Relaxed structures from a DFT study of Al substituting for Sc at the coincidence interface of Al3Sc(111) with Si-terminated 3C-SiC(111)

They can include metastable forms and reference structures, such as a clean host or a free molecule. Learned potentials proposed many of the starting structures, and made any amorphous part.

A periodic cell (Al73C52Sc23Si52), relaxed in r2SCAN with the first 42 atoms held:
200
Lattice="11.5584 0 0 -5.7792 10.0099 0 -5.7792 3.3366 24.418" pbc="T T T"
Si -1.353 5.386 20.948
Si -3.546 7.731 20.938
Si -0.467 8.432 20.938
Si -5.741 10.021 20.948
Si -2.613 10.748 20.938
Si 0.468 11.504 20.948
Si 0.934 3.042 20.951
Si 4.047 3.822 20.981
Si -4.425 4.646 20.951
Si 1.764 6.127 20.981
Si -6.657 6.952 20.981
Si 2.645 9.213 20.951
Si -7.988 12.307 20.989
C -3.136 5.917 21.523
C -0.034 6.62 21.521
C -5.331 8.262 21.521
C -2.209 8.97 21.458
C 0.899 9.693 21.523
C -4.389 11.3 21.523
C -1.26 12.028 21.521
C -0.912 3.6 21.637
C 2.263 4.311 21.634
C -6.189 5.163 21.634
C 3.079 7.427 21.634
C -7.508 10.533 21.637
C -9.764 12.778 21.637
Sc -5.177 3.928 23.545
Al -2.055 3.921 23.535
Sc 0.688 4.052 23.545
Al -0.542 6.639 23.52
Al -5.061 8.692 23.52
Sc -7.916 8.92 23.545
Al -6.658 11.362 23.535
Al -9.471 11.628 23.535
Al -1.023 11.58 23.52
Al 3.391 4.073 23.639
Al -6.547 6.259 23.639
Al -3.393 6.317 23.55
Al 2.309 6.569 23.639
Al 0.681 9.271 23.55
Al -3.914 11.323 23.55
Sc -2.209 8.97 23.655
Al -0.744 1.418 1.525
Al 2.146 1.412 1.462
Al 5.04 1.482 1.455
Al 7.855 1.466 1.524
Sc 0.726 3.884 1.468
Al -2.182 4.006 1.525
Al 3.622 3.965 1.525
Sc 6.507 4.045 1.468
Al -0.761 6.437 1.455
Al 2.098 6.422 1.524
Al -3.62 6.51 1.463
Al 4.988 6.513 1.524
Al -5.128 8.982 1.455
Sc -2.209 8.97 1.504
Al 0.625 8.979 1.462
Sc 3.476 8.971 1.467
Al 0.692 2.284 3.85
Sc 3.58 2.281 3.827
Sc 9.348 2.297 3.831
Al 7.908 4.817 3.848
Sc 0.661 7.299 3.826
Sc 6.466 7.32 3.828
Al 6.456 2.308 3.86
Al -0.755 4.795 3.86
Al 2.135 4.791 3.873
Al 5.013 4.814 3.874
Al -2.212 7.298 3.866
Al 3.556 7.296 3.875
Al -3.657 9.807 3.868
Al -0.761 9.804 3.865
Al 2.107 9.799 3.85
Al 5.004 9.797 3.86
Al -0.763 3.147 6.197
Al 2.128 3.137 6.225
Al 5.003 3.11 6.235
Al 7.884 3.128 6.195
Sc -2.233 5.628 6.229
Al 6.447 5.635 6.227
Al 0.664 5.651 6.232
Al 2.125 8.127 6.226
Al 5.033 8.138 6.233
Sc 0.692 10.624 6.228
Al 3.577 10.624 6.194
Sc -5.097 10.658 6.229
Sc 3.566 5.633 6.287
Al -0.797 8.146 6.269
Al -3.633 8.156 6.273
Al -2.206 10.605 6.27
Al 7.896 1.411 8.518
Al -0.723 1.483 8.52
Al -2.257 3.994 8.518
Al 4.989 1.378 8.634
Sc 6.426 3.905 8.578
Sc 0.636 4.018 8.576
Al 3.556 3.953 8.646
Al -0.833 6.525 8.637
Al 2.112 6.48 8.646
Al 5.022 6.464 8.647
Al -5.024 8.996 8.637
Al -2.218 8.97 8.613
Sc 3.63 8.975 8.578
Al 2.17 1.47 8.652
Al -3.692 6.506 8.65
Al 0.658 8.922 8.652
Sc -2.217 2.295 10.692
Al 6.522 2.138 10.934
Al -0.941 4.814 10.933
Al -2.336 7.329 10.946
Al -0.735 9.686 10.947
Al -6.452 9.942 10.934
Al -3.576 9.893 10.945
Al 0.668 2.446 10.998
Al -3.79 4.718 10.999
Al 2.127 4.829 10.967
Al 4.973 4.791 10.97
Al 3.584 7.274 10.97
Al 2.251 9.733 10.997
Sc 3.675 2.306 11.093
Sc 0.625 7.198 11.094
Sc -5.17 7.392 11.091
Si -2.209 2.297 13.394
Si 0.885 3.029 13.447
Si 4.015 3.875 13.442
Si -4.39 4.61 13.448
Si -1.274 5.353 13.435
Si 1.825 6.13 13.441
Si 4.871 6.896 13.443
Si -3.464 7.638 13.431
Si -0.43 8.55 13.43
Si 2.656 9.261 13.447
Si -5.809 9.968 13.436
Si -2.735 10.722 13.431
Si 0.456 11.588 13.436
C 4.411 2.041 13.989
C 0.038 6.702 13.987
C -5.298 8.158 13.988
C 7.563 2.826 14.099
C -0.857 3.579 14.099
C 2.235 4.345 14.065
C 5.355 5.121 14.067
C -3.044 5.874 14.078
C 3.121 7.435 14.066
C -2.21 8.97 14.056
C 0.888 9.795 14.078
C -7.553 10.495 14.098
C -4.473 11.24 14.078
Si 0.03 6.685 15.932
Si -5.308 8.174 15.933
Si -1.349 12.052 15.932
Si -3.989 2.808 15.967
Si -0.876 3.583 15.966
Si 2.23 4.357 15.963
Si 5.346 5.111 15.964
Si -3.076 5.876 15.963
Si 3.135 7.433 15.963
Si -2.209 8.97 15.953
Si 0.904 9.767 15.964
Si -7.541 10.509 15.966
Si -4.456 11.268 15.964
C -1.752 7.176 16.542
C -3.991 9.471 16.543
C -0.884 10.263 16.543
C 2.664 2.556 16.553
C 5.774 3.312 16.558
C -2.655 4.086 16.578
C 0.458 4.886 16.557
C 3.57 5.633 16.571
C -4.87 6.387 16.553
C 1.358 7.957 16.553
C -7.08 8.702 16.558
C 2.244 11.025 16.578
C -6.215 11.799 16.578
Si -1.765 7.175 18.442
Si -3.985 9.484 18.442
Si -0.875 10.252 18.442
Si 2.682 2.555 18.455
Si 5.784 3.306 18.456
Si -2.657 4.086 18.463
Si 0.448 4.88 18.456
Si 3.571 5.634 18.469
Si -4.877 6.403 18.455
Si 1.349 7.943 18.455
Si -7.079 8.714 18.456
Si 2.246 11.024 18.463
Si -6.215 11.801 18.463
C -3.551 7.685 19.032
C -0.424 8.45 19.032
C -2.65 10.776 19.032
C 0.893 3.088 19.062
C 4.017 3.84 19.079
C -4.444 4.587 19.062
C -1.339 5.371 19.052
C 1.794 6.144 19.079
C -6.657 6.917 19.079
C 2.705 9.226 19.062
C -5.76 10.016 19.052
C 0.473 11.523 19.052
C -7.988 12.307 19.091

A periodic cell (Al72C52Sc24Si52), relaxed in r2SCAN with the first 42 atoms held:
200
Lattice="11.5584 0 0 -5.7792 10.0099 0 -5.7792 3.3366 24.418" pbc="T T T"
Si -1.353 5.386 20.948
Si -3.546 7.731 20.938
Si -0.467 8.432 20.938
Si -5.741 10.021 20.948
Si -2.613 10.748 20.938
Si 0.468 11.504 20.948
Si 0.934 3.042 20.951
Si 4.047 3.822 20.981
Si -4.425 4.646 20.951
Si 1.764 6.127 20.981
Si -6.657 6.952 20.981
Si 2.645 9.213 20.951
Si -7.988 12.307 20.989
C -3.136 5.917 21.523
C -0.034 6.62 21.521
C -5.331 8.262 21.521
C -2.209 8.97 21.458
C 0.899 9.693 21.523
C -4.389 11.3 21.523
C -1.26 12.028 21.521
C -0.912 3.6 21.637
C 2.263 4.311 21.634
C -6.189 5.163 21.634
C 3.079 7.427 21.634
C -7.508 10.533 21.637
C -9.764 12.778 21.637
Sc -5.177 3.928 23.545
Al -2.055 3.921 23.535
Sc 0.688 4.052 23.545
Al -0.542 6.639 23.52
Al -5.061 8.692 23.52
Sc -7.916 8.92 23.545
Al -6.658 11.362 23.535
Al -9.471 11.628 23.535
Al -1.023 11.58 23.52
Al 3.391 4.073 23.639
Al -6.547 6.259 23.639
Al -3.393 6.317 23.55
Al 2.309 6.569 23.639
Al 0.681 9.271 23.55
Al -3.914 11.323 23.55
Sc -2.209 8.97 23.655
Al -0.745 1.417 1.522
Al 2.145 1.414 1.461
Al 5.039 1.484 1.454
Al 7.855 1.468 1.521
Sc 0.726 3.883 1.467
Al -2.181 4.005 1.523
Al 3.621 3.965 1.522
Sc 6.508 4.045 1.466
Al -0.759 6.437 1.453
Al 2.099 6.422 1.522
Al -3.622 6.509 1.461
Al 4.988 6.512 1.521
Al -5.13 8.98 1.452
Sc -2.209 8.97 1.495
Al 0.626 8.979 1.461
Sc 3.476 8.971 1.465
Al 0.689 2.282 3.85
Sc 3.582 2.286 3.827
Sc 9.348 2.297 3.817
Al 7.912 4.815 3.847
Sc 0.664 7.296 3.827
Sc 6.462 7.318 3.827
Al 2.107 9.804 3.85
Al 6.462 2.308 3.859
Al -0.757 4.791 3.86
Al 2.135 4.789 3.867
Al 5.016 4.814 3.868
Al -2.211 7.298 3.855
Al 3.555 7.298 3.869
Al -3.659 9.807 3.856
Al -0.761 9.806 3.853
Al 5.002 9.8 3.859
Al -0.767 3.142 6.187
Al 2.128 3.142 6.219
Al 5.01 3.123 6.229
Al 7.892 3.126 6.185
Al 0.672 5.64 6.227
Al 6.444 5.633 6.22
Sc -2.23 5.652 6.241
Al -3.663 8.141 6.224
Al -0.769 8.129 6.22
Al 2.13 8.126 6.22
Al 5.02 8.137 6.226
Sc -5.078 10.645 6.241
Al -2.205 10.64 6.221
Sc 0.672 10.614 6.241
Al 3.576 10.631 6.185
Sc 3.567 5.633 6.27
Al 7.907 1.424 8.52
Al -0.738 1.486 8.519
Al -2.249 3.979 8.519
Al 5.022 1.432 8.622
Al 2.147 1.501 8.641
Sc 6.433 3.914 8.576
Sc 0.643 4.009 8.575
Al 3.562 3.961 8.633
Al -3.703 6.471 8.64
Al -0.8 6.473 8.622
Al 2.12 6.473 8.633
Al 5.016 6.466 8.633
Al 0.697 8.929 8.642
Al -5.081 8.994 8.622
Sc -2.213 8.97 8.571
Sc 3.622 8.976 8.576
Sc -2.214 2.297 10.714
Al 6.529 2.15 10.94
Al -0.934 4.806 10.939
Al -6.458 9.942 10.94
Sc 3.668 2.29 11.036
Al 0.67 2.436 11
Al -3.778 4.725 11
Al 2.135 4.834 10.974
Al 4.971 4.795 10.975
Sc 0.617 7.214 11.035
Al -2.326 7.296 10.963
Al 3.587 7.27 10.977
Sc -5.15 7.395 11.035
Al -0.709 9.711 10.964
Al 2.245 9.738 10.999
Al -3.607 9.904 10.963
Si -2.209 2.297 13.404
Si 0.887 3.026 13.449
Si 4.014 3.867 13.436
Si -1.274 5.35 13.441
Si 1.818 6.133 13.436
Si 4.877 6.899 13.437
Si -3.468 7.645 13.424
Si -0.435 8.542 13.424
Si 2.654 9.26 13.449
Si -5.812 9.968 13.442
Si -2.728 10.72 13.424
Si 0.457 11.589 13.442
Si -4.39 4.612 13.45
C 4.415 2.039 13.997
C 0.035 6.697 13.997
C -5.3 8.162 13.997
C 7.563 2.829 14.103
C -0.855 3.577 14.103
C 2.235 4.344 14.062
C 5.354 5.121 14.063
C -3.046 5.877 14.076
C 3.12 7.434 14.062
C -2.21 8.969 14.061
C 0.886 9.792 14.076
C -7.557 10.494 14.103
C -4.47 11.239 14.076
Si 0.028 6.683 15.935
Si -5.309 8.175 15.935
Si -1.348 12.051 15.935
Si -3.99 2.81 15.97
Si -0.874 3.582 15.97
Si 2.23 4.356 15.961
Si 5.345 5.111 15.962
Si -3.076 5.877 15.963
Si 3.134 7.432 15.961
Si -2.21 8.97 15.954
Si 0.902 9.765 15.963
Si -7.543 10.508 15.97
Si -4.454 11.266 15.963
C -1.753 7.176 16.545
C -3.991 9.471 16.546
C -0.884 10.262 16.546
C 2.664 2.556 16.553
C 5.773 3.313 16.56
C -2.654 4.087 16.579
C 0.459 4.885 16.56
C 3.57 5.633 16.57
C -4.871 6.387 16.554
C 1.358 7.956 16.553
C -7.082 8.701 16.56
C 2.242 11.025 16.579
C -6.215 11.797 16.579
Si -1.766 7.174 18.443
Si -3.985 9.484 18.443
Si -0.875 10.251 18.443
Si 2.681 2.555 18.455
Si 5.784 3.307 18.457
Si -2.657 4.086 18.463
Si 0.449 4.88 18.457
Si 3.57 5.633 18.468
Si -4.878 6.403 18.455
Si 1.349 7.942 18.455
Si -7.08 8.714 18.457
Si 2.245 11.024 18.463
Si -6.215 11.8 18.463
C -3.552 7.685 19.033
C -0.424 8.45 19.033
C -2.65 10.776 19.033
C 0.893 3.087 19.063
C 4.017 3.84 19.08
C -4.444 4.587 19.064
C -1.339 5.371 19.053
C 1.794 6.144 19.08
C -6.658 6.916 19.08
C 2.705 9.226 19.063
C -5.761 10.016 19.053
C 0.473 11.523 19.053
C -7.988 12.307 19.091

A slab (Al72C52Sc24Si52, net moment 1 μB), relaxed in r2SCAN with the first 42 atoms held:
200
Lattice="11.5584 0 0 -5.7792 10.0099 0 0 0 35.03" pbc="T T F"
Si 0.039 0.011 13.966
Si 3.166 0.738 13.956
Si 6.247 1.494 13.966
Si 9.35 2.297 14.007
Si 0.934 3.042 13.97
Si 4.047 3.822 13.999
Si 7.133 4.646 13.97
Si -1.353 5.386 13.966
Si 1.764 6.127 13.999
Si 4.901 6.952 13.999
Si -3.546 7.731 13.956
Si -0.467 8.432 13.956
Si 2.645 9.213 13.97
C 1.39 1.291 14.541
C 4.519 2.018 14.539
C -3.136 5.917 14.541
C -0.034 6.62 14.539
C 6.227 8.263 14.539
C -2.209 8.97 14.476
C 0.899 9.693 14.541
C 9.83 0.523 14.655
C 7.573 2.768 14.655
C -0.912 3.6 14.655
C 2.263 4.312 14.652
C 5.369 5.163 14.652
C 3.079 7.427 14.652
Al 4.756 1.57 16.538
Al -0.542 6.639 16.538
Al 6.497 8.692 16.538
Al 1.865 1.313 16.568
Al 10.679 1.353 16.553
Al 7.867 1.618 16.553
Al -2.055 3.921 16.553
Sc 6.381 3.928 16.563
Sc 0.688 4.053 16.563
Al -3.393 6.317 16.568
Sc 3.642 8.921 16.563
Al 0.681 9.271 16.568
Al 3.391 4.073 16.657
Al 5.012 6.259 16.657
Al 2.309 6.569 16.657
Sc -2.209 8.97 16.673
Si 3.124 0.757 6.498
Si 6.238 1.525 6.497
Si 9.355 2.296 6.505
Si 0.902 3.071 6.503
Si 4.009 3.841 6.501
Si 7.127 4.598 6.502
Si -1.321 5.377 6.502
Si 1.788 6.152 6.501
Si 4.908 6.91 6.5
Si -3.544 7.682 6.499
Si -0.435 8.456 6.5
Si 2.686 9.226 6.498
Si -5.763 9.995 6.501
C 9.797 0.501 7.077
C 1.346 1.277 7.076
C 4.457 2.044 7.072
C 7.576 2.803 7.077
C -0.876 3.586 7.08
C 2.233 4.359 7.08
C 5.351 5.114 7.079
C -3.102 5.888 7.076
C 0.011 6.665 7.078
C 3.132 7.428 7.076
C 6.237 8.199 7.076
C -2.213 8.973 7.071
C 0.903 9.736 7.072
Si 9.798 0.502 8.979
Si 1.347 1.277 8.979
Si 4.459 2.041 8.976
Si 7.572 2.804 8.979
Si -0.878 3.586 8.981
Si 2.234 4.357 8.982
Si 5.348 5.115 8.982
Si -3.103 5.888 8.979
Si 0.012 6.663 8.979
Si 3.132 7.428 8.98
Si 6.238 8.201 8.978
Si -2.211 8.972 8.972
Si 0.906 9.736 8.976
C 4.908 0.242 9.569
C 8.023 1.008 9.582
C -0.433 1.792 9.582
C 2.68 2.563 9.582
C 5.793 3.317 9.583
C 8.898 4.089 9.583
C 0.455 4.87 9.586
C 3.572 5.633 9.59
C 6.675 6.399 9.584
C -1.769 7.172 9.571
C 1.357 7.939 9.582
C 4.464 8.714 9.584
C -3.989 9.489 9.571
Si 4.91 0.235 11.464
Si 8.024 1.012 11.477
Si -0.434 1.791 11.477
Si 2.688 2.557 11.479
Si 5.795 3.309 11.479
Si 8.9 4.087 11.477
Si 0.446 4.87 11.48
Si 3.571 5.634 11.489
Si 6.677 6.408 11.48
Si -1.775 7.174 11.465
Si 1.348 7.936 11.479
Si 4.471 8.721 11.48
Si -3.983 9.493 11.465
C 0.017 0.01 12.07
C 3.135 0.768 12.054
C 6.256 1.513 12.07
C 9.349 2.297 12.102
C 0.894 3.084 12.083
C 4.023 3.842 12.098
C 7.117 4.591 12.084
C -1.341 5.369 12.07
C 1.793 6.138 12.099
C 4.896 6.921 12.099
C -3.556 7.69 12.055
C -0.426 8.444 12.054
C 2.701 9.226 12.084
Al 0.628 2.307 18.893
Sc 3.477 2.301 18.897
Al 6.431 2.31 18.888
Sc 9.351 2.297 18.924
Al 7.925 4.748 18.894
Al -0.738 4.821 18.886
Sc 6.506 7.219 18.896
Sc 0.731 7.384 18.896
Al 2.163 9.848 18.893
Al 5.023 9.772 18.887
Al 2.079 4.807 18.961
Al 5.036 4.755 18.961
Al -2.154 7.299 18.951
Al 3.601 7.341 18.96
Al -3.682 9.76 18.951
Al -0.785 9.853 18.951
Sc 0.668 0.624 21.25
Sc 6.466 0.645 21.25
Sc -2.194 5.625 21.249
Al 3.558 0.628 21.293
Al 9.355 0.623 21.282
Al -0.757 3.138 21.282
Al 2.107 3.135 21.282
Al 5.006 3.127 21.29
Al 7.902 3.133 21.282
Al 0.686 5.648 21.291
Sc 3.573 5.634 21.268
Al 6.47 5.614 21.281
Al -3.642 8.125 21.293
Al 5.029 8.128 21.292
Al -0.754 8.15 21.293
Al 2.142 8.153 21.282
Al -0.763 1.462 23.643
Al 2.123 1.459 23.647
Al 5.019 1.465 23.647
Al 7.907 1.467 23.642
Al -2.202 3.967 23.643
Al 3.573 3.965 23.645
Al -3.644 6.467 23.648
Al -0.759 6.469 23.646
Al 2.129 6.472 23.646
Al 5.022 6.468 23.645
Al -5.095 8.97 23.646
Al 0.684 8.978 23.647
Sc 0.684 3.965 23.654
Sc 6.466 3.967 23.654
Sc -2.205 8.972 23.663
Sc 3.574 8.973 23.655
Sc 3.574 2.298 25.976
Sc 9.354 2.299 25.979
Sc 0.685 7.304 25.977
Sc 6.465 7.303 25.977
Al 0.685 2.327 26.053
Al 6.463 2.326 26.05
Al -0.735 4.787 26.051
Al 2.105 4.787 26.052
Al 5.045 4.786 26.051
Al 7.885 4.787 26.053
Al -2.205 7.331 26.055
Al 3.574 7.334 26.052
Al -3.626 9.792 26.054
Al -0.784 9.793 26.054
Al 2.154 9.792 26.052
Al 4.996 9.793 26.051
Sc 0.685 0.632 28.339
Sc 6.465 0.631 28.337
Sc -2.203 5.634 28.339
Sc 3.576 5.636 28.336
Al 3.576 0.605 28.505
Al 9.356 0.604 28.503
Al -0.735 3.146 28.503
Al 2.11 3.147 28.501
Al 5.043 3.146 28.5
Al 7.886 3.148 28.502
Al 0.689 5.609 28.5
Al 6.467 5.611 28.504
Al -3.626 8.149 28.5
Al 2.152 8.15 28.503
Al -0.782 8.152 28.5
Al 4.998 8.152 28.499

A slab (Al73C52Sc23Si52), relaxed in r2SCAN with the first 42 atoms held:
200
Lattice="11.5584 0 0 -5.7792 10.0099 0 0 0 35.03" pbc="T T F"
Si 0.038 0.011 13.966
Si 3.166 0.738 13.956
Si 6.247 1.494 13.966
Si 9.35 2.297 14.007
Si 0.934 3.042 13.97
Si 4.047 3.822 13.999
Si 7.133 4.646 13.97
Si -1.353 5.386 13.966
Si 1.764 6.127 13.999
Si 4.901 6.952 13.999
Si -3.546 7.731 13.956
Si -0.467 8.432 13.956
Si 2.645 9.213 13.97
C 1.39 1.29 14.541
C 4.519 2.018 14.539
C -3.136 5.917 14.541
C -0.034 6.62 14.539
C 6.227 8.263 14.539
C -2.209 8.97 14.476
C 0.899 9.693 14.541
C 9.83 0.523 14.655
C 7.574 2.768 14.655
C -0.912 3.6 14.655
C 2.263 4.312 14.652
C 5.369 5.163 14.652
C 3.079 7.427 14.652
Al 4.756 1.57 16.538
Al -0.542 6.639 16.538
Al 6.497 8.692 16.538
Al 1.865 1.313 16.568
Al 10.68 1.352 16.554
Al 7.867 1.618 16.554
Al -2.055 3.921 16.554
Sc 6.381 3.928 16.563
Sc 0.688 4.052 16.563
Al -3.393 6.317 16.568
Sc 3.642 8.921 16.563
Al 0.681 9.271 16.568
Al 3.391 4.073 16.657
Al 5.011 6.259 16.657
Al 2.309 6.569 16.657
Sc -2.209 8.97 16.673
Al 9.799 0.501 4.856
Si 3.125 0.759 6.495
Si 6.242 1.525 6.495
Si 9.356 2.277 6.49
Si 0.901 3.066 6.497
Si 4.009 3.842 6.495
Si 7.131 4.597 6.497
Si -1.322 5.372 6.496
Si 1.789 6.152 6.497
Si 4.906 6.92 6.493
Si -3.544 7.686 6.494
Si -0.429 8.456 6.495
Si 2.699 9.239 6.487
Si 5.779 10.003 6.49
C 1.346 1.272 7.068
C 4.459 2.046 7.068
C 7.578 2.802 7.073
C -0.877 3.577 7.07
C 2.232 4.357 7.074
C 5.352 5.118 7.069
C -3.102 5.889 7.072
C 0.011 6.662 7.073
C 3.129 7.433 7.068
C 6.236 8.205 7.069
C -2.209 8.973 7.067
C 0.91 9.739 7.066
C 9.798 0.499 7.193
Si 9.799 0.501 9.026
Si 1.345 1.276 8.976
Si 4.459 2.042 8.973
Si 7.575 2.802 8.978
Si -0.878 3.58 8.977
Si 2.234 4.357 8.978
Si 5.348 5.117 8.975
Si -3.103 5.888 8.976
Si 0.013 6.663 8.976
Si 3.133 7.432 8.977
Si 6.237 8.204 8.976
Si -2.209 8.973 8.969
Si 0.911 9.739 8.974
C 4.91 0.243 9.565
C 8.019 1.011 9.598
C -0.427 1.796 9.598
C 2.679 2.563 9.578
C 5.794 3.319 9.579
C 8.9 4.088 9.58
C 0.454 4.868 9.581
C 3.572 5.634 9.584
C 6.675 6.4 9.579
C -1.768 7.172 9.568
C 1.357 7.941 9.579
C 4.466 8.707 9.6
C -3.989 9.489 9.568
Si 4.91 0.236 11.462
Si 8.02 1.014 11.484
Si -0.429 1.795 11.484
Si 2.688 2.557 11.477
Si 5.795 3.31 11.477
Si 8.901 4.087 11.476
Si 0.447 4.87 11.478
Si 3.571 5.633 11.486
Si 6.677 6.407 11.477
Si -1.775 7.174 11.463
Si 1.348 7.938 11.477
Si 4.472 8.715 11.487
Si -3.983 9.493 11.463
C 0.018 0.01 12.073
C 3.135 0.768 12.053
C 6.253 1.514 12.073
C 9.35 2.298 12.105
C 0.896 3.086 12.087
C 4.023 3.842 12.096
C 7.118 4.591 12.082
C -1.341 5.369 12.069
C 1.793 6.139 12.097
C 4.897 6.918 12.102
C -3.556 7.689 12.053
C -0.426 8.445 12.053
C 2.7 9.226 12.086
Al 0.627 2.307 18.894
Sc 3.476 2.299 18.897
Al 6.431 2.309 18.889
Sc 9.351 2.298 18.924
Al 7.925 4.747 18.894
Al -0.738 4.821 18.887
Sc 6.508 7.219 18.896
Sc 0.73 7.385 18.896
Al 2.163 9.848 18.893
Al 5.023 9.772 18.888
Al 2.081 4.808 18.965
Al 5.034 4.756 18.964
Al -2.153 7.301 18.951
Al 3.601 7.339 18.964
Al -3.681 9.759 18.951
Al -0.787 9.853 18.951
Sc 0.67 0.623 21.251
Al 3.559 0.627 21.294
Sc 6.464 0.644 21.251
Al 9.355 0.622 21.281
Al -0.756 3.138 21.282
Al 2.106 3.135 21.282
Al 5.007 3.128 21.29
Al 7.9 3.133 21.281
Sc -2.194 5.626 21.25
Al 0.686 5.647 21.291
Sc 3.573 5.634 21.28
Al 6.47 5.613 21.282
Al -3.64 8.126 21.294
Al 5.028 8.129 21.292
Al -0.756 8.15 21.295
Al 2.143 8.153 21.283
Al -0.767 1.463 23.632
Al 2.12 1.46 23.646
Al 5.022 1.465 23.645
Al 7.91 1.469 23.632
Al -2.201 3.962 23.632
Al 3.573 3.962 23.65
Al -3.643 6.463 23.646
Al -0.76 6.465 23.644
Al 5.024 6.469 23.65
Al -5.097 8.973 23.644
Al 0.686 8.98 23.644
Sc 0.689 3.966 23.658
Sc 6.463 3.969 23.658
Al 2.127 6.473 23.651
Sc -2.205 8.971 23.679
Sc 3.573 8.968 23.659
Al 0.682 2.327 26.045
Sc 3.576 2.283 25.957
Al 6.467 2.327 26.042
Sc 9.354 2.298 25.984
Al -0.736 4.783 26.041
Al 7.886 4.784 26.043
Sc 0.672 7.31 25.958
Sc 6.478 7.311 25.958
Al 2.156 9.792 26.044
Al 4.993 9.795 26.042
Al 2.16 4.816 26.134
Al 4.992 4.817 26.133
Al -2.204 7.331 26.065
Al 3.573 7.271 26.135
Al -3.627 9.792 26.064
Al -0.785 9.792 26.066
Sc 0.676 0.634 28.346
Sc 6.471 0.636 28.347
Sc -2.203 5.625 28.346
Al 2.068 3.14 28.376
Al 5.081 3.142 28.372
Al 0.664 5.573 28.373
Al 6.491 5.579 28.373
Al 2.166 8.188 28.374
Al 4.98 8.187 28.374
Al 9.354 0.602 28.529
Al -0.735 3.145 28.529
Al 7.886 3.148 28.527
Al 3.574 0.643 28.555
Al -3.658 8.13 28.553
Al -0.75 8.133 28.556
